Relaxed structures from a DFT study of W on Al's site at the 1/2⟨110⟩ edge dislocation in Al (Fm-3m)

They can include metastable forms and reference structures, such as a clean host or a free molecule. Learned potentials proposed many of the starting structures, and made any amorphous part.

The defect in the dipole's cell (Al743W), relaxed in PBEsol with the first 506 atoms held:
744
Lattice="44.2214 0 0 0.0733 27.8419 2.4589 0 0 9.8355" pbc="T T T"
Al 5.705 1.381 0.748
Al 17.616 1.38 0.744
Al 8.663 1.494 0.717
Al 11.652 1.538 0.703
Al 14.649 1.497 0.713
Al 29.39 0.795 0.841
Al 26.454 0.918 0.82
Al 23.516 1.069 0.798
Al 44.054 1.094 0.795
Al 2.763 1.239 0.775
Al 20.571 1.227 0.774
Al 29.549 7.71 0.784
Al 32.38 7.662 0.786
Al 35.214 7.672 0.785
Al 38.047 7.735 0.78
Al 26.724 7.805 0.781
Al 40.875 7.838 0.775
Al 23.913 7.932 0.781
Al 43.688 7.966 0.775
Al 2.254 8.104 0.787
Al 21.132 8.079 0.795
Al 18.395 8.247 0.841
Al 4.997 8.258 0.827
Al 7.69 8.405 0.917
Al 15.707 8.394 0.939
Al 10.361 8.413 1.019
Al 13.035 8.398 1.031
Al 7.086 3.719 1.524
Al 16.238 3.718 1.517
Al 10.112 3.793 1.476
Al 13.195 3.79 1.47
Al 33.798 3.027 1.644
Al 27.994 3.139 1.628
Al 30.898 3.052 1.641
Al 36.697 3.073 1.636
Al 39.597 3.172 1.621
Al 25.085 3.265 1.61
Al 42.499 3.298 1.605
Al 1.188 3.435 1.587
Al 22.164 3.411 1.589
Al 4.118 3.578 1.564
Al 19.221 3.568 1.561
Al 30.992 10.008 1.591
Al 28.193 10.083 1.593
Al 25.406 10.202 1.598
Al 0.751 10.38 1.605
Al 22.637 10.352 1.61
Al 3.505 10.539 1.625
Al 19.889 10.521 1.634
Al 25.61 17.272 1.602
Al 22.864 17.443 1.628
Al 20.097 17.596 1.641
Al 6.101 17.719 1.649
Al 17.312 17.719 1.646
Al 8.904 17.8 1.65
Al 11.71 17.828 1.65
Al 14.514 17.8 1.649
Al 6.241 10.697 1.658
Al 17.155 10.689 1.668
Al 8.977 10.79 1.696
Al 11.7 10.8 1.716
Al 14.421 10.78 1.704
Al 11.655 6.036 2.095
Al 8.524 6.027 2.199
Al 14.783 6.018 2.173
Al 5.454 5.922 2.335
Al 17.883 5.912 2.322
Al 32.364 5.342 2.441
Al 29.497 5.393 2.436
Al 35.23 5.352 2.439
Al 38.097 5.42 2.431
Al 26.625 5.492 2.425
Al 40.967 5.527 2.42
Al 23.745 5.62 2.411
Al 43.842 5.652 2.407
Al 2.512 5.784 2.388
Al 20.845 5.761 2.386
Al 26.855 12.482 2.41
Al 24.095 12.63 2.425
Al 21.346 12.799 2.448
Al 24.37 19.717 2.442
Al 22.008 26.727 2.445
Al 4.394 26.88 2.424
Al 19.069 26.879 2.423
Al 7.321 27.003 2.404
Al 16.133 27.007 2.401
Al 4.802 12.976 2.467
Al 18.598 12.964 2.473
Al 7.563 13.094 2.491
Al 10.326 13.146 2.512
Al 13.083 13.143 2.515
Al 15.841 13.085 2.497
Al 21.592 19.866 2.459
Al 18.784 19.995 2.46
Al 7.463 20.091 2.46
Al 10.297 20.148 2.455
Al 13.13 20.15 2.454
Al 15.961 20.096 2.456
Al 27.911 26.417 2.5
Al 24.955 26.569 2.469
Al 22.045 1.147 3.245
Al 1.297 1.166 3.244
Al 4.233 1.311 3.221
Al 19.095 1.305 3.219
Al 7.181 1.444 3.191
Al 16.135 1.446 3.186
Al 10.153 1.526 3.166
Al 13.155 1.528 3.164
Al 30.964 7.679 3.245
Al 33.797 7.66 3.245
Al 36.631 7.697 3.241
Al 28.135 7.753 3.241
Al 39.463 7.782 3.236
Al 25.316 7.866 3.239
Al 42.284 7.9 3.233
Al 0.865 8.034 3.237
Al 22.517 8.003 3.244
Al 25.527 14.91 3.235
Al 30.859 0.752 3.307
Al 27.922 0.852 3.29
Al 24.986 0.992 3.268
Al 3.632 8.179 3.261
Al 19.757 8.16 3.271
Al 6.349 8.34 3.325
Al 17.047 8.333 3.343
Al 22.78 15.08 3.26
Al 20.027 15.244 3.281
Al 6.145 15.385 3.292
Al 17.263 15.379 3.293
Al 8.927 15.467 3.3
Al 11.709 15.494 3.305
Al 14.488 15.464 3.302
Al 26.151 21.96 3.344
Al 23.22 22.108 3.301
Al 20.329 22.245 3.282
Al 5.983 22.359 3.272
Al 8.851 22.444 3.263
Al 14.583 22.448 3.261
Al 17.453 22.364 3.269
Al 11.717 22.477 3.258
Al 9.027 8.428 3.433
Al 11.697 8.394 3.499
Al 14.37 8.41 3.452
Al 11.652 3.796 3.923
Al 2.65 3.506 4.036
Al 20.697 3.488 4.035
Al 17.735 3.647 4
Al 5.596 3.651 4.005
Al 8.59 3.769 3.958
Al 14.726 3.768 3.95
Al 32.348 3.03 4.102
Al 35.247 3.042 4.1
Al 29.447 3.089 4.094
Al 38.147 3.118 4.088
Al 26.541 3.199 4.078
Al 41.047 3.233 4.072
Al 23.627 3.337 4.059
Al 43.952 3.366 4.055
Al 29.592 10.04 4.051
Al 26.798 10.138 4.054
Al 24.019 10.274 4.062
Al 21.261 10.434 4.079
Al 2.13 10.458 4.072
Al 4.874 10.62 4.099
Al 18.521 10.609 4.109
Al 15.787 10.747 4.146
Al 7.609 10.757 4.136
Al 24.239 17.359 4.075
Al 21.483 17.522 4.095
Al 18.706 17.662 4.103
Al 7.502 17.765 4.108
Al 10.307 17.821 4.109
Al 13.113 17.821 4.108
Al 15.914 17.766 4.107
Al 24.828 24.307 4.126
Al 21.895 24.46 4.102
Al 4.472 24.598 4.084
Al 18.979 24.6 4.082
Al 7.372 24.71 4.068
Al 16.072 24.715 4.065
Al 10.271 24.779 4.057
Al 13.17 24.782 4.056
Al 10.341 10.801 4.169
Al 13.059 10.794 4.173
Al 10.096 6.039 4.586
Al 13.213 6.032 4.57
Al 6.968 5.985 4.738
Al 16.353 5.978 4.715
Al 19.376 5.836 4.822
Al 3.973 5.853 4.828
Al 11.724 27.094 4.846
Al 33.797 5.339 4.899
Al 28.062 5.438 4.89
Al 30.931 5.361 4.898
Al 36.663 5.38 4.894
Al 39.532 5.47 4.885
Al 25.187 5.554 4.878
Al 42.403 5.588 4.873
Al 1.063 5.718 4.858
Al 22.299 5.689 4.859
Al 28.239 12.423 4.863
Al 25.473 12.552 4.875
Al 22.72 12.714 4.894
Al 3.424 12.899 4.914
Al 19.973 12.884 4.919
Al 6.181 13.042 4.938
Al 17.221 13.032 4.944
Al 25.742 19.634 4.881
Al 22.986 19.793 4.912
Al 20.191 19.933 4.919
Al 6.047 20.046 4.921
Al 17.374 20.05 4.917
Al 8.88 20.126 4.916
Al 14.546 20.129 4.914
Al 11.713 20.156 4.913
Al 26.432 26.49 4.943
Al 23.481 26.648 4.915
Al 2.931 26.811 4.892
Al 20.538 26.804 4.893
Al 5.857 26.946 4.872
Al 17.601 26.947 4.871
Al 8.787 27.05 4.854
Al 14.664 27.054 4.852
Al 8.945 13.128 4.961
Al 14.462 13.121 4.967
Al 11.705 13.151 4.976
Al 8.663 1.494 5.635
Al 11.652 1.538 5.621
Al 14.649 1.497 5.631
Al 26.454 0.919 5.738
Al 23.516 1.069 5.716
Al 44.054 1.094 5.713
Al 2.763 1.239 5.692
Al 20.571 1.227 5.692
Al 5.705 1.381 5.666
Al 17.616 1.38 5.662
Al 29.549 7.71 5.702
Al 32.38 7.662 5.704
Al 35.214 7.672 5.702
Al 38.047 7.735 5.698
Al 26.724 7.805 5.698
Al 40.875 7.838 5.693
Al 23.913 7.932 5.698
Al 43.688 7.966 5.693
Al 2.254 8.104 5.704
Al 21.132 8.079 5.712
Al 4.997 8.258 5.745
Al 26.903 14.833 5.681
Al 24.154 14.994 5.707
Al 21.405 15.164 5.73
Al 4.758 15.325 5.746
Al 18.647 15.317 5.747
Al 21.772 22.178 5.749
Al 4.548 22.304 5.736
Al 18.89 22.308 5.734
Al 7.418 22.407 5.726
Al 16.018 22.412 5.723
Al 10.284 22.468 5.719
Al 13.15 22.47 5.718
Al 29.39 0.795 5.759
Al 18.395 8.247 5.759
Al 7.69 8.405 5.835
Al 7.536 15.433 5.756
Al 15.876 15.428 5.757
Al 10.318 15.488 5.762
Al 13.099 15.486 5.763
Al 24.678 22.036 5.776
Al 10.361 8.413 5.937
Al 13.035 8.397 5.948
Al 15.707 8.394 5.856
Al 7.086 3.719 6.442
Al 16.238 3.718 6.435
Al 10.112 3.792 6.393
Al 13.195 3.789 6.388
Al 27.994 3.139 6.546
Al 39.597 3.172 6.539
Al 25.085 3.265 6.528
Al 42.499 3.298 6.522
Al 1.188 3.435 6.505
Al 22.164 3.411 6.507
Al 4.118 3.578 6.481
Al 19.221 3.568 6.479
Al 30.992 10.008 6.509
Al 28.193 10.083 6.511
Al 25.406 10.202 6.516
Al 0.751 10.38 6.522
Al 22.637 10.352 6.528
Al 3.505 10.539 6.543
Al 25.61 17.272 6.52
Al 22.864 17.443 6.545
Al 20.435 24.532 6.55
Al 5.922 24.658 6.534
Al 17.525 24.662 6.532
Al 8.822 24.752 6.52
Al 11.72 24.79 6.514
Al 14.621 24.756 6.518
Al 33.798 3.027 6.561
Al 30.898 3.052 6.558
Al 36.697 3.073 6.554
Al 19.889 10.521 6.552
Al 6.241 10.697 6.576
Al 17.155 10.689 6.586
Al 8.977 10.79 6.614
Al 11.7 10.8 6.634
Al 14.421 10.78 6.622
Al 20.097 17.596 6.559
Al 6.101 17.719 6.567
Al 17.312 17.719 6.564
Al 8.904 17.8 6.567
Al 11.71 17.828 6.567
Al 14.514 17.8 6.566
Al 26.307 24.227 6.601
Al 23.359 24.385 6.572
Al 11.655 6.036 7.013
Al 8.525 6.027 7.116
Al 14.782 6.018 7.09
Al 17.883 5.912 7.24
Al 38.097 5.42 7.349
Al 26.625 5.492 7.343
Al 40.967 5.527 7.338
Al 23.745 5.62 7.328
Al 43.842 5.652 7.325
Al 2.512 5.784 7.306
Al 20.845 5.761 7.304
Al 5.454 5.922 7.253
Al 26.855 12.481 7.327
Al 24.095 12.63 7.343
Al 4.394 26.88 7.342
Al 19.069 26.879 7.341
Al 7.321 27.003 7.321
Al 16.133 27.007 7.319
Al 10.255 27.081 7.307
Al 13.195 27.084 7.307
Al 32.364 5.342 7.358
Al 29.497 5.393 7.354
Al 35.23 5.352 7.356
Al 21.346 12.799 7.365
Al 4.802 12.976 7.385
Al 18.598 12.964 7.391
Al 7.563 13.094 7.408
Al 10.326 13.146 7.43
Al 13.083 13.143 7.433
Al 15.841 13.085 7.415
Al 24.37 19.717 7.36
Al 21.592 19.866 7.376
Al 18.784 19.995 7.377
Al 7.463 20.091 7.377
Al 10.297 20.148 7.373
Al 13.13 20.15 7.372
Al 15.961 20.096 7.374
Al 27.911 26.417 7.418
Al 24.955 26.569 7.387
Al 22.008 26.727 7.363
Al 4.233 1.311 8.139
Al 19.095 1.305 8.136
Al 7.181 1.444 8.108
Al 16.135 1.446 8.104
Al 10.153 1.526 8.083
Al 13.154 1.528 8.081
Al 30.859 0.752 8.224
Al 27.922 0.852 8.207
Al 24.986 0.992 8.185
Al 22.045 1.147 8.163
Al 1.297 1.166 8.161
Al 30.964 7.68 8.162
Al 33.797 7.66 8.162
Al 36.631 7.697 8.159
Al 28.135 7.753 8.158
Al 39.463 7.782 8.153
Al 25.316 7.866 8.156
Al 42.284 7.9 8.15
Al 0.865 8.034 8.155
Al 22.518 8.003 8.161
Al 3.632 8.179 8.178
Al 19.757 8.159 8.188
Al 6.349 8.34 8.242
Al 25.527 14.91 8.153
Al 22.78 15.08 8.178
Al 20.027 15.244 8.198
Al 6.145 15.385 8.21
Al 17.263 15.379 8.211
Al 8.927 15.467 8.218
Al 11.709 15.494 8.223
Al 14.488 15.464 8.22
Al 23.22 22.108 8.219
Al 20.329 22.245 8.2
Al 5.983 22.359 8.19
Al 8.851 22.444 8.18
Al 14.583 22.448 8.178
Al 17.453 22.364 8.187
Al 11.717 22.477 8.176
Al 17.047 8.334 8.26
Al 26.151 21.96 8.262
Al 9.026 8.428 8.35
Al 11.697 8.394 8.416
Al 14.37 8.41 8.369
Al 11.652 3.796 8.841
Al 17.735 3.647 8.917
Al 5.597 3.651 8.922
Al 8.59 3.769 8.875
Al 14.726 3.768 8.867
Al 32.348 3.03 9.02
Al 35.247 3.042 9.017
Al 29.447 3.089 9.011
Al 38.147 3.118 9.005
Al 26.541 3.199 8.996
Al 41.047 3.233 8.989
Al 23.627 3.337 8.976
Al 43.952 3.366 8.972
Al 2.649 3.506 8.953
Al 20.697 3.488 8.953
Al 29.592 10.04 8.968
Al 26.798 10.138 8.971
Al 24.019 10.274 8.979
Al 21.261 10.434 8.996
Al 2.13 10.458 8.99
Al 4.874 10.62 9.017
Al 18.522 10.609 9.026
Al 24.239 17.359 8.993
Al 21.483 17.522 9.012
Al 18.706 17.662 9.021
Al 7.502 17.765 9.025
Al 10.307 17.821 9.026
Al 13.113 17.821 9.025
Al 15.914 17.766 9.024
Al 24.828 24.307 9.044
Al 21.895 24.46 9.019
Al 4.472 24.598 9.001
Al 18.979 24.6 8.999
Al 7.372 24.71 8.985
Al 16.072 24.715 8.983
Al 10.271 24.779 8.975
Al 13.17 24.782 8.974
Al 15.787 10.747 9.063
Al 7.609 10.757 9.053
Al 10.341 10.801 9.086
Al 13.059 10.794 9.09
Al 10.095 6.039 9.503
Al 13.213 6.032 9.488
Al 16.352 5.978 9.631
Al 19.376 5.836 9.739
Al 3.973 5.853 9.745
Al 6.968 5.985 9.654
Al 33.797 5.339 9.816
Al 28.062 5.438 9.807
Al 30.931 5.361 9.815
Al 36.663 5.38 9.811
Al 39.532 5.47 9.802
Al 25.187 5.554 9.795
Al 42.403 5.588 9.79
Al 1.063 5.718 9.775
Al 22.299 5.689 9.777
Al 28.239 12.423 9.78
Al 25.473 12.552 9.792
Al 22.72 12.714 9.812
Al 3.424 12.899 9.832
Al 19.973 12.884 9.837
Al 25.742 19.634 9.798
Al 22.986 19.793 9.829
Al 20.191 19.933 9.836
Al 6.047 20.046 9.838
Al 17.374 20.05 9.834
Al 8.88 20.126 9.833
Al 14.546 20.129 9.831
Al 11.713 20.156 9.83
Al 23.481 26.648 9.833
Al 2.931 26.811 9.81
Al 20.538 26.804 9.81
Al 5.857 26.946 9.79
Al 17.601 26.948 9.788
Al 8.787 27.05 9.771
Al 11.724 27.094 9.764
Al 14.664 27.054 9.77
Al 6.181 13.042 9.855
Al 17.221 13.032 9.861
Al 8.945 13.128 9.878
Al 14.462 13.122 9.884
Al 11.705 13.151 9.893
Al 26.432 26.49 9.86
Al 26.903 14.833 10.599
Al 24.154 14.994 10.624
Al 21.405 15.164 10.648
Al 7.418 22.407 10.643
Al 16.018 22.412 10.64
Al 10.284 22.468 10.636
Al 13.15 22.47 10.635
Al 4.758 15.325 10.664
Al 18.647 15.317 10.664
Al 7.536 15.433 10.673
Al 15.876 15.428 10.674
Al 10.318 15.488 10.68
Al 13.099 15.486 10.681
Al 24.677 22.036 10.693
Al 21.772 22.178 10.667
Al 4.548 22.304 10.654
Al 18.89 22.308 10.651
Al 17.525 24.662 11.449
Al 8.822 24.751 11.437
Al 11.72 24.79 11.431
Al 14.621 24.756 11.435
Al 26.307 24.227 11.519
Al 23.359 24.385 11.489
Al 20.435 24.532 11.468
Al 5.922 24.658 11.452
Al 10.255 27.081 12.225
Al 13.195 27.084 12.224
Al 35.275 0.735 0.847
Al 38.197 0.819 0.829
Al 41.124 0.95 0.81
Al 32.334 0.721 0.852
Al 31.082 17.033 1.543
Al 33.806 17.01 1.545
Al 33.799 9.991 1.59
Al 36.606 10.026 1.593
Al 39.402 10.113 1.594
Al 42.194 10.239 1.595
Al 28.343 17.109 1.57
Al 36.528 17.081 1.564
Al 39.241 17.205 1.584
Al 41.977 17.31 1.628
Al 0.521 17.461 1.637
Al 3.305 17.599 1.645
Al 32.464 19.421 2.217
Al 29.785 19.41 2.293
Al 35.139 19.389 2.258
W 37.781 19.403 2.335
Al 32.406 12.323 2.395
Al 35.192 12.335 2.4
Al 29.627 12.376 2.399
Al 37.968 12.434 2.404
Al 40.738 12.519 2.415
Al 43.509 12.658 2.426
Al 2.046 12.82 2.444
Al 27.102 19.546 2.392
Al 40.45 19.598 2.42
Al 1.469 26.74 2.442
Al 43.234 19.736 2.451
Al 1.812 19.868 2.463
Al 4.633 19.992 2.463
Al 30.882 26.31 2.531
Al 33.894 26.265 2.536
Al 36.868 26.301 2.518
Al 39.815 26.436 2.483
Al 42.761 26.597 2.46
Al 31.035 14.682 3.194
Al 33.786 14.652 3.192
Al 36.555 14.738 3.206
Al 28.279 14.769 3.211
Al 39.316 14.842 3.227
Al 42.084 14.93 3.25
Al 33.804 0.718 3.311
Al 36.738 0.775 3.299
Al 39.662 0.885 3.277
Al 42.588 1.022 3.26
Al 0.612 15.098 3.267
Al 3.372 15.256 3.282
Al 41.554 21.981 3.302
Al 0.234 22.113 3.289
Al 3.113 22.243 3.28
Al 38.546 21.783 3.392
Al 29.201 21.823 3.47
Al 32.323 21.782 3.615
Al 35.461 21.768 3.568
Al 32.395 9.989 4.049
Al 38.006 10.062 4.049
Al 32.42 17.004 4.002
Al 35.12 16.994 4.013
Al 29.706 17.058 4.014
Al 37.876 17.143 3.981
Al 26.974 17.185 4.046
Al 35.201 9.997 4.05
Al 40.804 10.168 4.053
Al 43.586 10.307 4.057
Al 40.652 17.195 4.072
Al 43.379 17.373 4.095
Al 1.914 17.533 4.1
Al 4.702 17.664 4.107
Al 39.925 24.159 4.128
Al 42.871 24.325 4.113
Al 1.569 24.465 4.097
Al 30.812 24.042 4.219
Al 33.885 24.018 4.241
Al 36.959 24.024 4.198
Al 27.795 24.149 4.164
Al 31.121 19.405 4.701
Al 33.795 19.409 4.673
Al 36.459 19.419 4.695
Al 28.443 19.462 4.81
Al 39.125 19.484 4.792
Al 31.014 12.341 4.858
Al 33.796 12.318 4.857
Al 36.58 12.355 4.855
Al 39.357 12.448 4.861
Al 42.128 12.582 4.88
Al 0.669 12.737 4.895
Al 41.842 19.643 4.891
Al 0.406 19.803 4.916
Al 3.219 19.932 4.923
Al 41.285 26.516 4.924
Al 44.226 26.667 4.907
Al 32.382 26.28 4.999
Al 35.382 26.287 4.992
Al 29.395 26.355 4.979
Al 38.345 26.377 4.956
Al 38.2 0.822 5.748
Al 41.127 0.953 5.726
Al 29.654 14.716 5.663
Al 32.408 14.658 5.653
Al 35.169 14.661 5.658
Al 37.938 14.73 5.665
Al 40.703 14.856 5.699
Al 43.459 15.015 5.722
Al 1.993 15.179 5.734
Al 42.993 22.038 5.747
Al 1.672 22.178 5.742
Al 32.332 0.723 5.772
Al 35.271 0.736 5.767
Al 40.047 21.891 5.795
Al 27.651 21.886 5.85
Al 30.763 21.79 6.016
Al 37.005 21.799 5.986
Al 33.878 21.774 6.078
Al 36.517 17.041 6.417
Al 33.799 9.987 6.509
Al 36.605 10.027 6.51
Al 39.405 10.113 6.511
Al 42.197 10.233 6.513
Al 31.073 17.028 6.465
Al 33.785 17.001 6.462
Al 28.341 17.11 6.49
Al 39.252 17.15 6.454
Al 41.998 17.297 6.546
Al 3.023 24.534 6.548
Al 0.527 17.458 6.557
Al 3.307 17.599 6.562
Al 38.447 24.113 6.631
Al 41.405 24.252 6.566
Al 0.116 24.397 6.557
Al 32.352 24.018 6.707
Al 35.43 24.017 6.688
Al 29.3 24.081 6.651
Al 32.462 19.421 7.134
Al 35.131 19.386 7.139
Al 29.787 19.411 7.217
Al 32.405 12.323 7.317
Al 35.189 12.328 7.319
Al 29.626 12.377 7.32
Al 37.969 12.4 7.32
Al 40.743 12.507 7.334
Al 43.508 12.659 7.346
Al 37.799 19.423 7.268
Al 27.1 19.546 7.31
Al 40.494 19.581 7.348
Al 2.046 12.82 7.364
Al 43.24 19.733 7.371
Al 1.816 19.866 7.38
Al 4.632 19.991 7.381
Al 36.868 26.325 7.438
Al 39.821 26.451 7.398
Al 42.762 26.597 7.37
Al 1.471 26.74 7.356
Al 30.888 26.306 7.453
Al 33.886 26.27 7.462
Al 31.036 14.688 8.114
Al 33.794 14.659 8.108
Al 36.555 14.687 8.115
Al 28.278 14.769 8.13
Al 39.322 14.783 8.138
Al 33.801 0.719 8.229
Al 36.737 0.77 8.22
Al 39.661 0.884 8.197
Al 42.592 1.024 8.181
Al 42.074 14.945 8.17
Al 0.608 15.106 8.188
Al 3.372 15.257 8.198
Al 41.574 21.991 8.213
Al 0.241 22.118 8.201
Al 3.116 22.243 8.199
Al 38.61 21.85 8.32
Al 29.192 21.824 8.384
Al 35.496 21.732 8.509
Al 32.351 21.771 8.535
Al 32.451 17.022 8.92
Al 35.171 17.007 8.92
Al 37.889 17.047 8.876
Al 29.717 17.06 8.935
Al 32.395 9.99 8.968
Al 35.203 10.003 8.969
Al 38.006 10.063 8.969
Al 40.801 10.174 8.972
Al 43.586 10.306 8.976
Al 26.977 17.184 8.962
Al 40.599 17.23 8.984
Al 43.349 17.392 9.016
Al 1.908 17.532 9.02
Al 4.7 17.664 9.024
Al 42.888 24.338 9.02
Al 1.577 24.471 9.012
Al 30.822 24.031 9.139
Al 36.96 24.04 9.114
Al 27.796 24.149 9.081
Al 39.953 24.195 9.05
Al 33.919 23.994 9.162
Al 31.132 19.406 9.627
Al 33.812 19.415 9.586
Al 36.483 19.328 9.71
Al 28.447 19.461 9.723
Al 31.017 12.345 9.776
Al 33.799 12.325 9.775
Al 36.583 12.364 9.78
Al 39.352 12.457 9.789
Al 42.125 12.589 9.799
Al 0.666 12.742 9.813
Al 39.117 19.517 9.811
Al 41.842 19.683 9.823
Al 0.407 19.801 9.837
Al 3.219 19.931 9.84
Al 41.297 26.528 9.844
Al 44.231 26.671 9.823
Al 32.389 26.27 9.919
Al 35.388 26.282 9.911
Al 29.395 26.353 9.893
Al 38.345 26.376 9.878
Al 29.659 14.721 10.578
Al 32.419 14.67 10.564
Al 35.175 14.669 10.575
Al 37.937 14.785 10.598
Al 40.695 14.868 10.618
Al 43.448 15.026 10.634
Al 1.99 15.181 10.651
Al 40.117 21.926 10.706
Al 43.028 22.062 10.666
Al 1.676 22.18 10.661
Al 27.653 21.884 10.771
Al 37.092 21.717 10.862
Al 30.765 21.79 10.928
Al 33.883 21.766 11.002
Al 38.457 24.076 11.529
Al 41.428 24.266 11.496
Al 0.118 24.403 11.478
Al 3.022 24.533 11.468
Al 32.354 24.017 11.62
Al 35.465 23.978 11.594
Al 29.294 24.083 11.568
